Relaxed crystal structures

Ba4N2ClF (R-3m), relaxed in r2SCAN+rVV10:
{"group": "R-3m", "cell": {"a": 4.025, "c": 42.429}, "sites": [["Ba", "6c", 0, 0, 0.1253], ["Ba", "6c", 0, 0, 0.3886], ["N", "6c", 0, 0, 0.2431], ["Cl", "3a", 0, 0, 0], ["F", "3b", 0, 0, 0.5]]}

Ba3BiN (R3m), relaxed in r2SCAN+rVV10:
{"group": "R3m", "cell": {"a": 7.763, "c": 9.622}, "sites": [["Ba", "9b", 0.1669, 0.8331, 0.3333], ["N", "3a", 0, 0, 0.5361], ["Bi", "3a", 0, 0, 0.0066]]}

Ba2SrBiN (Amm2), relaxed in r2SCAN+rVV10:
{"group": "Amm2", "cell": {"a": 5.255, "b": 7.773, "c": 7.786}, "sites": [["Ba", "4e", 0.5, 0.2478, 0.25], ["Sr", "2a", 0, 0, 0.5084], ["N", "2b", 0.5, 0, 0.5158], ["Bi", "2a", 0, 0, 0.004]]}

Ba4BiNTe (I4mm), relaxed in r2SCAN+rVV10:
{"group": "I4mm", "cell": {"a": 5.267, "c": 18.679}, "sites": [["Ba", "4b", 0, 0.5, 0], ["Ba", "2a", 0, 0, 0.1617], ["Ba", "2a", 0, 0, 0.8276], ["N", "2a", 0, 0, 0.029], ["Bi", "2a", 0, 0, 0.3612], ["Te", "2a", 0, 0, 0.641]]}

Ba3SbN (R3m), relaxed in r2SCAN+rVV10:
{"group": "R3m", "cell": {"a": 7.708, "c": 9.564}, "sites": [["Ba", "9b", 0.1663, 0.8337, 0.3333], ["N", "3a", 0, 0, 0.5362], ["Sb", "3a", 0, 0, 0.0076]]}

Ba4AsNTe (I4mm), relaxed in r2SCAN+rVV10:
{"group": "I4mm", "cell": {"a": 5.172, "c": 17.976}, "sites": [["Ba", "4b", 0, 0.5, 0], ["Ba", "2a", 0, 0, 0.1722], ["Ba", "2a", 0, 0, 0.8374], ["N", "2a", 0, 0, 0.0322], ["As", "2a", 0, 0, 0.3705], ["Te", "2a", 0, 0, 0.6477]]}

Ba4GeNI (I4mm), relaxed in r2SCAN:
{"group": "I4mm", "cell": {"a": 5.255, "c": 18.17}, "sites": [["Ba", "4b", 0, 0.5, 0], ["Ba", "2a", 0, 0, 0.1792], ["Ba", "2a", 0, 0, 0.8454], ["N", "2a", 0, 0, 0.0409], ["Ge", "2a", 0, 0, 0.3739], ["I", "2a", 0, 0, 0.6517]]}
